Relaxed surfaces of HfPd2Pt6 (P-31m)

Miller indices refer to the conventional cell with roughly a = 4.8 Å, c = 6.9 Å. A slab's termination, or an adsorbate's site, needn't be the most stable one. Unless it was free, the lattice is the bulk crystal's, which may come from another functional.

A (0001) slab (2 Hf, 4 Pd and 12 Pt atoms), relaxed in r2SCAN:
18
Lattice="4.8354 0 0 -2.4177 4.1875 0 0 0 26.4498" pbc="T T F"
Pt 3.234 0 7.507
Pt 0.801 1.387 7.507
Pt -1.617 2.8 7.507
Hf 0 0 9.743
Pd 2.418 1.396 9.792
Pd 0 2.792 9.792
Pt 1.598 0 12.045
Pt -0.799 1.384 12.045
Pt 1.619 2.804 12.045
Pt 3.238 0 14.405
Pt 0.799 1.384 14.405
Pt -1.619 2.804 14.405
Hf 0 0 16.707
Pd 2.418 1.396 16.657
Pd 0 2.792 16.657
Pt 1.602 0 18.943
Pt -0.801 1.387 18.943
Pt 1.617 2.8 18.943

A (0001) slab with H added as an adsorbate (1 H, 6 Hf, 12 Pd and 36 Pt atoms), relaxed in r2SCAN with the first 27 atoms held:
55
Lattice="0 8.3751 0 -7.253 4.1875 0 0 0 26.4498" pbc="T T F"
Pt -1.617 2.8 6.257
Pt -4.019 4.188 6.257
Pt -6.452 5.575 6.257
Pt -1.617 5.575 6.257
Pt -4.035 6.988 6.257
Pt -6.437 8.375 6.257
Pt -1.602 8.375 6.257
Pt -4.035 9.762 6.257
Pt -6.452 11.176 6.257
Hf 0 0 8.493
Pd -2.418 1.396 8.542
Pd -4.835 2.792 8.542
Pd 0 2.792 8.542
Hf -2.418 4.188 8.493
Pd -4.835 5.583 8.542
Pd 0 5.583 8.542
Pd -2.418 6.979 8.542
Hf -4.835 8.375 8.493
Pt -0.799 1.384 10.795
Pt -3.217 2.804 10.795
Pt -5.655 4.188 10.795
Pt -0.82 4.188 10.795
Pt -3.217 5.571 10.795
Pt -5.634 6.991 10.795
Pt -0.799 6.991 10.795
Pt -3.238 8.375 10.795
Pt -5.634 9.759 10.795
Pt -1.618 2.803 13.164
Pt -4.017 4.188 13.165
Pt -6.455 5.57 13.168
Pt -1.618 5.572 13.164
Pt -4.037 6.993 13.163
Pt -6.432 8.375 13.163
Pt -1.596 8.375 13.168
Pt -4.037 9.758 13.163
Pt -6.455 11.181 13.168
Pd -2.415 1.397 15.425
Pd -4.836 2.794 15.426
Pd -0.002 2.79 15.425
Pd -4.836 5.581 15.426
Pd -0.002 5.585 15.425
Pd -2.415 6.979 15.425
Hf 0 0 15.474
Hf -2.418 4.188 15.465
Hf -4.836 8.375 15.468
Pt -3.219 2.8 17.712
Pt -0.815 4.188 17.712
Pt -3.219 5.575 17.712
Pt -5.629 7 17.716
Pt -3.248 8.375 17.716
Pt -5.629 9.75 17.716
Pt -0.813 1.408 17.751
Pt -5.628 4.188 17.751
Pt -0.813 6.967 17.751
H -0.002 8.375 18.662

A (0001) slab with H added as an adsorbate (1 H, 6 Hf, 12 Pd and 36 Pt atoms), relaxed in r2SCAN with the first 27 atoms held:
55
Lattice="0 8.3751 0 -7.253 4.1875 0 0 0 26.4498" pbc="T T F"
Pt -1.617 2.8 6.257
Pt -4.019 4.188 6.257
Pt -6.452 5.575 6.257
Pt -1.617 5.575 6.257
Pt -4.035 6.988 6.257
Pt -6.437 8.375 6.257
Pt -1.602 8.375 6.257
Pt -4.035 9.762 6.257
Pt -6.452 11.176 6.257
Hf 0 0 8.493
Pd -2.418 1.396 8.542
Pd -4.835 2.792 8.542
Pd 0 2.792 8.542
Hf -2.418 4.188 8.493
Pd -4.835 5.583 8.542
Pd 0 5.583 8.542
Pd -2.418 6.979 8.542
Hf -4.835 8.375 8.493
Pt -0.799 1.384 10.795
Pt -3.217 2.804 10.795
Pt -5.655 4.188 10.795
Pt -0.82 4.188 10.795
Pt -3.217 5.571 10.795
Pt -5.634 6.991 10.795
Pt -0.799 6.991 10.795
Pt -3.238 8.375 10.795
Pt -5.634 9.759 10.795
Pt -1.62 2.801 13.172
Pt -4.014 4.187 13.163
Pt -6.456 5.57 13.163
Pt -1.619 5.571 13.162
Pt -4.036 6.993 13.163
Pt -6.433 8.375 13.162
Pt -1.6 8.377 13.172
Pt -4.033 9.759 13.172
Pt -6.455 11.179 13.162
Pd -4.831 2.797 15.426
Pd -4.835 5.583 15.415
Pd 0 5.583 15.417
Pd -7.251 6.973 15.426
Pd -2.424 6.981 15.426
Pd -2.418 1.396 15.456
Hf -2.413 4.189 15.463
Hf -4.839 8.379 15.463
Hf -0.001 8.37 15.463
Pt -5.659 4.189 17.716
Pt -0.815 4.199 17.713
Pt -3.216 5.567 17.716
Pt -5.631 6.993 17.716
Pt -0.791 6.982 17.713
Pt -5.647 9.757 17.713
Pt -0.74 1.398 17.767
Pt -3.258 2.847 17.767
Pt -3.255 8.317 17.767
H -2.418 1.396 18.486

A (0001) slab with OH added as an adsorbate (1 H, 6 Hf, 1 O, 12 Pd and 36 Pt atoms), relaxed in r2SCAN with the first 27 atoms held:
56
Lattice="0 8.3751 0 -7.253 4.1875 0 0 0 26.4498" pbc="T T F"
Pt -1.617 2.8 6.257
Pt -4.019 4.188 6.257
Pt -6.452 5.575 6.257
Pt -1.617 5.575 6.257
Pt -4.035 6.988 6.257
Pt -6.437 8.375 6.257
Pt -1.602 8.375 6.257
Pt -4.035 9.762 6.257
Pt -6.452 11.176 6.257
Hf 0 0 8.493
Pd -2.418 1.396 8.542
Pd -4.835 2.792 8.542
Pd 0 2.792 8.542
Hf -2.418 4.188 8.493
Pd -4.835 5.583 8.542
Pd 0 5.583 8.542
Pd -2.418 6.979 8.542
Hf -4.835 8.375 8.493
Pt -0.799 1.384 10.795
Pt -3.217 2.804 10.795
Pt -5.655 4.188 10.795
Pt -0.82 4.188 10.795
Pt -3.217 5.571 10.795
Pt -5.634 6.991 10.795
Pt -0.799 6.991 10.795
Pt -3.238 8.375 10.795
Pt -5.634 9.759 10.795
Pt -1.617 2.801 13.158
Pt -4.015 4.181 13.166
Pt -6.453 5.564 13.156
Pt -1.614 5.568 13.166
Pt -4.036 6.991 13.159
Pt -6.435 8.375 13.17
Pt -1.592 8.371 13.156
Pt -4.035 9.76 13.17
Pt -6.446 11.166 13.196
Hf -2.418 4.187 15.448
Pd -4.841 5.575 15.406
Pd -7.251 6.98 15.414
Pd -2.408 6.98 15.406
Pd -2.42 9.77 15.414
Hf -0.002 0.003 15.463
Pd -4.808 2.776 15.473
Pd 0 5.552 15.473
Hf -4.828 8.362 15.472
Pt -0.779 1.349 17.668
Pt -3.235 2.815 17.742
Pt -5.659 4.194 17.717
Pt -0.821 4.209 17.742
Pt -3.25 5.629 17.674
Pt -5.635 6.988 17.711
Pt -0.803 6.998 17.717
Pt -3.234 8.375 17.711
Pt -5.637 9.763 17.721
O -1.942 3.364 19.432
H -2.371 4.106 19.88
